Relaxed structures: Ge0.875Sn0.125/Si0.5625Ge0.4375 on Ge0.9Sn0.1(001)

Each layer is strained to the substrate's lattice, and an alloy is one quasirandom cell.

Bulk Si0.5625Ge0.4375, strained in its (001) plane (14 Ge and 18 Si atoms), relaxed in r2SCAN+rVV10:
32
Lattice="8.1162 0 0 0 8.1162 0 0 0 10.7102" pbc="T T T"
Si 8.109 0.023 0.694
Ge 0.022 4.036 0.668
Ge 4.036 4.067 0.698
Si 4.064 8.108 0.721
Si 6.094 0.003 2.015
Si 2.02 4.077 2.038
Si 2.021 8.099 1.986
Ge 6.096 4.055 2.071
Ge 2.029 2.014 3.347
Si 1.998 6.103 3.317
Si 6.117 6.132 3.347
Si 6.088 1.982 3.377
Si 4.076 1.99 4.683
Si 8.099 1.991 4.681
Si 0.003 6.125 4.652
Ge 4.055 6.127 4.651
Si 4.037 0.022 6.024
Ge 4.067 4.036 5.999
Ge 8.107 4.065 5.97
Si 0.022 8.109 5.997
Ge 6.095 0.003 7.348
Si 2.022 8.097 7.318
Ge 2.021 4.077 7.372
Ge 6.096 4.054 7.406
Ge 1.998 1.982 8.702
Si 6.117 2.011 8.732
Si 2.029 6.132 8.672
Si 6.088 6.103 8.702
Ge 0.003 6.128 10.027
Ge 4.055 6.128 10.029
Ge 4.077 1.99 10.06
Si 8.097 1.991 10.058

A superlattice of the two layers (62 Ge, 29 Si and 5 Sn atoms), relaxed in r2SCAN:
96
Lattice="8.1162 0 0 0 8.1162 0 0 0 33.4263" pbc="T T T"
Ge 4.079 4.034 0.73
Ge 8.095 4.086 0.676
Ge 8.113 8.083 0.715
Ge 4.064 0.019 0.768
Ge 2.009 4.076 2.071
Ge 2.011 8.094 2.139
Ge 6.109 4.072 2.152
Ge 6.11 8.095 2.163
Ge 1.939 2.056 3.445
Ge 6.185 2.027 3.535
Ge 2.039 6.052 3.55
Ge 6.082 6.081 3.607
Ge 0.052 2.048 4.979
Sn 4.017 2.044 4.978
Ge 0.027 6.065 4.972
Ge 4.035 6.057 5.027
Ge 0.106 8.104 6.343
Ge 0.028 4.068 6.429
Ge 4.043 4.117 6.544
Ge 3.938 8.038 6.457
Sn 6.115 0.052 7.848
Ge 6.128 4.028 7.858
Ge 2 4.089 7.939
Ge 1.986 8.079 7.929
Ge 1.947 2.029 9.301
Ge 6.185 2.13 9.372
Ge 2.009 6.083 9.422
Sn 6.091 6.011 9.508
Ge 0.028 2.057 10.845
Sn 4.046 2.053 10.851
Ge 0.107 6.073 10.944
Ge 3.942 6.068 10.963
Ge 0.021 0.007 12.278
Ge 0.05 4.062 12.33
Ge 4.011 4.122 12.437
Ge 4.04 8.056 12.383
Ge 6.122 4.092 13.741
Ge 6.122 8.088 13.719
Ge 1.994 4.067 13.832
Ge 1.996 8.114 13.757
Ge 6.173 2.024 15.094
Ge 1.944 2.009 15.156
Ge 2.003 6.115 15.22
Ge 6.115 6.099 15.196
Sn 4.071 1.999 16.626
Ge 8.104 1.992 16.61
Ge 4.066 6.125 16.61
Ge 8.109 6.123 16.644
Si 8.104 0.002 18.02
Ge 0.015 4.053 18.005
Ge 4.041 4.156 18.078
Si 4.07 8.018 18.095
Si 2.012 8.075 19.336
Si 2.011 4.097 19.391
Ge 6.104 4.07 19.437
Si 6.104 8.099 19.373
Ge 2.031 2.013 20.685
Si 6.085 1.978 20.726
Si 1.978 6.102 20.696
Si 6.135 6.132 20.73
Si 4.075 1.988 22.039
Si 8.099 1.988 22.034
Si 0.002 6.126 22.045
Ge 4.054 6.127 22.016
Ge 8.108 4.056 23.348
Si 0.023 0 23.372
Si 4.035 0.024 23.391
Ge 4.066 4.031 23.368
Ge 6.093 0.006 24.726
Si 2.023 8.1 24.693
Ge 6.094 4.05 24.785
Ge 2.023 4.073 24.75
Ge 1.999 1.978 26.087
Si 6.114 2.009 26.121
Si 2.028 6.134 26.051
Si 6.087 6.104 26.085
Si 8.098 1.987 27.45
Ge 0.004 6.131 27.416
Ge 4.053 6.131 27.418
Ge 4.075 1.987 27.453
Si 8.11 0.023 28.807
Ge 0.025 4.034 28.77
Ge 4.031 4.064 28.797
Si 4.062 8.11 28.833
Si 6.092 0.003 30.131
Si 2.021 4.073 30.147
Si 2.023 8.1 30.11
Ge 6.092 4.053 30.166
Si 2.003 6.095 31.432
Si 6.112 6.123 31.449
Ge 2.029 2.019 31.481
Si 6.088 1.99 31.491
Si 8.112 6.098 32.743
Si 4.088 2.014 32.813
Si 8.087 2.014 32.812
Ge 4.062 6.098 32.775
